Relaxed point defects in CdAlAsSe (R3m)

Each is one defect in a periodic cell, named by the atoms that it adds and removes. Nearby atoms may have rearranged, and its site needn't be the most stable one. Unless it was free, the lattice is the bulk crystal's, which may come from another functional.

Sb in place of one Se atom (Al12As12Cd12SbSe11, charge +3), relaxed in r2SCAN+rVV10:
48
Lattice="-8.2086 2.3696 -6.8859 -2.0521 -8.2936 -6.8859 -10.2607 1.1848 6.8859" pbc="T T T"
As -10.199 -5.924 -11
Al -10.267 -3.514 -10.426
Se -8.155 -0.172 -8.131
Se -6.145 -3.63 -8.025
Se -14.39 -3.469 -7.963
Se -10.184 -3.544 -7.995
Cd -12.276 -4.718 -7.052
Cd -8.184 -4.82 -6.867
Cd -6.107 -1.299 -6.85
Cd -10.269 -1.181 -6.859
Cd -16.257 -4.77 -6.722
Cd -8.183 1.814 -6.573
As -8.212 -4.796 -4.254
As -18.493 -1.212 -4.305
As -14.381 -1.157 -4.272
As -6.175 -1.222 -4.273
As -10.239 -1.149 -4.279
As -16.415 -4.718 -4.186
As -12.264 -4.663 -4.154
As -4.11 -4.727 -4.24
As -12.245 2.379 -4.208
Al -10.197 -6.178 -4.074
Al -14.358 -5.935 -3.56
Al -8.24 -2.398 -3.583
Al -4.103 -2.349 -3.561
Al -14.321 1.2 -3.586
Al -6.129 -5.93 -3.518
Al -16.419 -2.328 -3.543
Al -12.306 -2.202 -3.505
Al -6.101 1.118 -3.502
Al -10.224 1.18 -3.484
Sb -11.262 -5.528 -1.648
Se -8.267 -2.593 -1.194
Se -14.534 1.363 -1.188
Se -13.958 -5.91 -1.121
Se -4.043 -2.308 -1.148
Se -12.456 -2.05 -1.122
Se -5.991 1.104 -1.099
Se -10.192 1.155 -1.07
Cd -8.107 -0.192 -0.207
Cd -10.484 -3.363 0.023
Cd -6.1 -3.429 0.05
Cd -12.442 0.291 0.03
Cd -14.325 -3.489 0.061
Cd -3.964 -0.034 0.119
As -8.191 -0.218 2.377
As -12.323 0.029 2.596
Al -10.281 -1.202 3.223

Sb in place of one Se atom (Al12As12Cd12SbSe11, charge +2, atomic moments summing to 1.6 μB), relaxed in r2SCAN+rVV10:
48
Lattice="-8.2086 2.3696 -6.8859 -2.0521 -8.2936 -6.8859 -10.2607 1.1848 6.8859" pbc="T T T"
As -10.262 -5.942 -11.077
Al -10.29 -3.559 -10.424
Se -14.421 -3.524 -8.054
Se -4.065 -7.115 -8.045
Se -6.129 -3.554 -8.022
Se -10.271 -3.54 -8.008
Se -8.183 0.014 -8.046
Cd -8.2 -4.751 -6.961
Cd -12.355 -4.738 -6.951
Cd -4.11 -4.759 -6.856
Cd -14.31 -1.174 -6.852
Cd -10.25 -1.169 -6.87
Cd -6.166 -1.201 -6.858
Cd -16.271 -4.857 -6.758
Cd -8.326 2.286 -6.75
As -4.114 -4.754 -4.277
As -12.357 -4.73 -4.331
As -8.171 -4.734 -4.35
As -14.359 -1.199 -4.276
As -10.26 -1.192 -4.289
As -6.159 -1.211 -4.28
As -12.304 2.348 -4.288
As -16.428 -4.757 -4.204
As -18.474 -1.212 -4.206
Al -10.254 -5.937 -3.944
Al -14.358 -5.978 -3.575
Al -6.148 -5.957 -3.592
Al -12.297 -2.366 -3.578
Al -8.218 -2.371 -3.593
Al -4.112 -2.391 -3.561
Al -14.341 1.171 -3.581
Al -16.394 -2.375 -3.542
Al -6.161 1.136 -3.539
Al -10.279 1.157 -3.544
Sb -10.263 -5.944 -1.237
Se -8.192 -2.46 -1.168
Se -12.318 -2.411 -1.167
Se -4.079 -2.368 -1.155
Se -14.391 1.176 -1.169
Se -6.137 1.146 -1.124
Se -10.269 1.163 -1.129
Cd -8.214 -0.064 -0.067
Cd -12.343 -0.032 -0.014
Cd -4.072 -0.019 0.017
Cd -10.271 -3.393 0.125
As -8.209 -0.068 2.555
As -12.334 -0.03 2.573
Al -10.289 -1.179 3.31

Sb in place of one Se atom (Al23As23Cd23SbSe22, charge -1), relaxed in r2SCAN+rVV10:
92
Lattice="0 2.3696 13.7717 12.3129 -2.3696 6.8859 10.2607 10.6633 0" pbc="T T T"
As 4.098 -0.004 2.582
As 6.148 3.561 2.594
As 8.181 7.095 2.641
As 12.333 7.091 2.64
As 10.256 10.691 2.643
Al 4.099 2.364 3.293
Al 8.2 2.374 3.301
Al 10.254 5.917 3.3
Al 12.303 9.472 3.313
Al 6.151 5.92 3.353
Se 10.242 -1.118 5.724
Se 4.122 2.375 5.699
Se 8.192 2.4 5.714
Se 12.308 2.386 5.727
Se 10.254 5.898 5.712
Se 8.211 9.486 5.731
Se 12.317 9.481 5.729
Se 16.423 9.474 5.724
Se 6.138 5.925 5.763
Se 14.362 5.92 5.764
Cd 12.308 -2.33 6.926
Cd 2.075 1.2 6.861
Cd 6.16 1.182 6.876
Cd 10.243 1.223 6.892
Cd 14.363 1.212 6.895
Cd 4.101 4.72 6.911
Cd 12.299 4.744 6.907
Cd 16.407 4.738 6.925
Cd 8.204 4.752 6.907
Cd 10.261 8.263 6.862
Cd 14.37 8.302 6.898
Cd 18.502 8.281 6.871
As 2.067 1.195 9.443
As 10.257 8.269 9.441
As 6.153 1.184 9.462
As 10.263 1.192 9.484
As 14.356 1.189 9.486
As 4.102 4.738 9.496
As 8.204 4.736 9.491
As 12.308 4.732 9.493
As 16.416 4.736 9.514
As 14.363 8.291 9.488
As 18.465 8.295 9.469
Al 10.253 10.66 10.125
Al 8.202 0.002 10.178
Al 12.306 0.004 10.228
Al 2.046 3.548 10.208
Al 6.152 3.546 10.201
Al 10.251 3.554 10.211
Al 14.358 3.552 10.211
Al 8.208 7.107 10.207
Al 12.303 7.106 10.204
Al 16.416 7.112 10.207
Al 20.516 7.105 10.2
Al 14.359 10.665 10.197
Se 8.217 0.024 12.584
Se 12.316 0.032 12.637
Se 6.135 3.525 12.611
Se 14.373 3.532 12.622
Se 2.064 3.61 12.612
Se 10.258 3.574 12.622
Se 8.166 7.072 12.61
Se 12.365 7.066 12.609
Se 16.434 7.109 12.621
Se 14.43 10.641 12.603
Sb 10.268 10.664 12.673
Cd 4.061 2.338 13.756
Cd 8.207 2.381 13.775
Cd 12.302 2.395 13.8
Cd 6.137 5.892 13.775
Cd 14.391 5.903 13.788
Cd 18.482 5.934 13.798
Cd 10.263 5.975 13.752
Cd 8.178 9.461 13.812
Cd 12.358 9.461 13.81
Cd 16.458 9.48 13.788
Cd 20.504 9.496 13.755
As 10.257 5.918 16.348
As 20.497 9.491 16.331
As 8.198 2.374 16.363
As 12.305 2.374 16.385
As 14.372 5.925 16.382
As 18.469 5.93 16.384
As 16.41 9.474 16.377
Al 6.145 1.183 17.082
Al 10.246 1.182 17.091
Al 12.307 4.744 17.085
Al 16.419 4.737 17.096
Al 14.361 8.291 17.124
Al 18.465 8.302 17.099
Se 16.422 4.755 19.507
Se 18.418 8.287 19.503

Sb in place of one Se atom (Al23As23Cd23SbSe22, charge +1), relaxed in r2SCAN+rVV10:
92
Lattice="0 2.3696 13.7717 12.3129 -2.3696 6.8859 10.2607 10.6633 0" pbc="T T T"
As 4.095 0.016 2.577
As 6.168 3.581 2.588
As 12.342 7.093 2.629
As 8.185 7.11 2.701
As 10.24 10.65 2.682
Al 4.114 2.385 3.283
Al 8.207 2.393 3.321
Al 10.273 5.929 3.325
Al 12.334 9.461 3.309
Al 6.134 5.921 3.378
Se 10.152 -1.167 5.692
Se 12.357 2.328 5.725
Se 4.148 2.414 5.687
Se 8.226 2.401 5.737
Se 10.28 5.896 5.746
Se 12.321 9.478 5.717
Se 16.366 9.519 5.722
Se 6.138 5.916 5.788
Se 14.361 5.909 5.758
Se 8.217 9.486 5.785
Cd 2.111 1.206 6.803
Cd 14.375 1.063 6.867
Cd 6.17 1.215 6.89
Cd 10.273 1.219 6.885
Cd 4.086 4.73 6.947
Cd 12.325 4.698 6.906
Cd 16.36 4.673 6.935
Cd 8.213 4.766 6.933
Cd 10.291 8.273 6.877
Cd 14.352 8.282 6.902
Cd 18.368 8.294 6.902
Cd 12.074 -2.265 7.031
As 2.102 1.212 9.383
As 6.162 1.222 9.474
As 10.258 1.204 9.474
As 14.363 1.185 9.455
As 4.085 4.744 9.533
As 16.416 4.746 9.516
As 8.212 4.775 9.528
As 12.313 4.75 9.495
As 10.286 8.299 9.477
As 14.382 8.308 9.489
As 18.467 8.307 9.491
Al 10.258 10.758 9.99
Al 8.2 0.022 10.18
Al 12.31 0.035 10.2
Al 2.017 3.546 10.183
Al 6.154 3.581 10.227
Al 10.262 3.577 10.219
Al 14.365 3.56 10.207
Al 12.344 7.128 10.224
Al 16.42 7.121 10.218
Al 8.218 7.162 10.226
Al 14.384 10.679 10.188
Al 20.485 7.106 10.271
Se 12.324 0.019 12.603
Se 8.207 0.053 12.583
Se 1.912 3.37 12.605
Se 14.364 3.539 12.616
Se 6.137 3.638 12.636
Se 10.233 3.584 12.628
Se 12.383 7.086 12.634
Se 16.453 7.113 12.628
Se 8.324 7.303 12.644
Sb 10.325 10.586 12.576
Se 14.473 10.689 12.595
Cd 20.497 9.525 13.72
Cd 4.091 2.386 13.761
Cd 8.164 2.399 13.778
Cd 12.293 2.385 13.765
Cd 10.298 5.949 13.79
Cd 14.438 5.894 13.802
Cd 18.487 5.917 13.815
Cd 6.278 6.029 13.771
Cd 12.474 9.469 13.813
Cd 16.48 9.475 13.793
Cd 8.073 9.697 13.917
As 20.469 9.52 16.298
As 8.185 2.399 16.365
As 12.3 2.383 16.355
As 10.265 5.933 16.378
As 14.376 5.925 16.389
As 18.464 5.935 16.404
As 16.406 9.495 16.377
Al 10.237 1.209 17.037
Al 6.141 1.202 17.081
Al 12.314 4.747 17.081
Al 16.412 4.744 17.12
Al 14.374 8.288 17.12
Al 18.45 8.311 17.084
Se 16.421 4.682 19.53
Se 18.35 8.309 19.497

Sb in place of one Se atom (Al23As23Cd23SbSe22, atomic moments summing to 0.5 μB), relaxed in r2SCAN+rVV10:
92
Lattice="0 2.3696 13.7717 12.3129 -2.3696 6.8859 10.2607 10.6633 0" pbc="T T T"
As 4.101 -0.005 2.582
As 6.155 3.56 2.587
As 10.252 10.687 2.643
As 8.2 7.102 2.707
As 12.328 7.083 2.652
Al 4.099 2.365 3.286
Al 8.196 2.368 3.313
Al 10.269 5.895 3.34
Al 12.308 9.475 3.304
Al 6.137 5.908 3.362
Se 10.193 -1.081 5.709
Se 4.127 2.374 5.693
Se 8.181 2.401 5.725
Se 12.333 2.365 5.722
Se 10.277 5.868 5.742
Se 12.316 9.472 5.715
Se 16.406 9.477 5.723
Se 6.135 5.923 5.769
Se 14.406 5.91 5.753
Se 8.201 9.49 5.752
Cd 2.07 1.201 6.825
Cd 10.263 8.254 6.837
Cd 12.184 -2.287 6.942
Cd 6.151 1.179 6.889
Cd 14.38 1.165 6.88
Cd 10.248 1.262 6.898
Cd 4.095 4.709 6.918
Cd 12.351 4.718 6.902
Cd 16.467 4.736 6.906
Cd 8.196 4.751 6.919
Cd 14.364 8.29 6.893
Cd 18.471 8.309 6.886
As 2.078 1.199 9.414
As 10.264 8.263 9.422
As 6.139 1.183 9.479
As 10.252 1.188 9.485
As 14.358 1.181 9.471
As 4.092 4.733 9.504
As 8.198 4.738 9.505
As 12.312 4.72 9.485
As 16.424 4.735 9.496
As 14.362 8.283 9.482
As 18.464 8.292 9.478
Al 10.266 10.66 10.035
Al 8.19 0.001 10.183
Al 12.304 0.013 10.218
Al 2.033 3.545 10.205
Al 6.142 3.547 10.206
Al 14.365 3.543 10.194
Al 10.25 3.551 10.205
Al 8.208 7.115 10.184
Al 12.309 7.092 10.182
Al 16.412 7.106 10.203
Al 20.513 7.126 10.23
Al 14.348 10.65 10.197
Se 8.154 0.022 12.591
Se 12.301 0.03 12.624
Se 2.009 3.538 12.618
Se 14.382 3.517 12.606
Se 6.127 3.552 12.617
Se 10.245 3.551 12.616
Se 12.364 6.993 12.592
Se 8.226 7.12 12.603
Se 16.423 7.118 12.616
Se 14.297 10.63 12.617
Sb 10.278 10.687 12.625
Cd 20.473 9.52 13.731
Cd 4.072 2.352 13.761
Cd 8.189 2.38 13.774
Cd 12.308 2.395 13.784
Cd 6.179 5.926 13.769
Cd 10.269 5.922 13.774
Cd 14.42 5.869 13.791
Cd 18.46 5.932 13.795
Cd 12.303 9.305 13.842
Cd 16.381 9.488 13.781
Cd 8.144 9.421 13.918
As 20.5 9.496 16.315
As 8.192 2.374 16.36
As 12.305 2.369 16.37
As 10.256 5.912 16.364
As 14.368 5.915 16.38
As 18.462 5.921 16.38
As 16.415 9.471 16.374
Al 6.146 1.179 17.082
Al 10.244 1.19 17.072
Al 12.307 4.731 17.084
Al 16.412 4.73 17.099
Al 14.376 8.277 17.115
Al 18.478 8.291 17.069
Se 16.431 4.741 19.509
Se 18.514 8.304 19.492
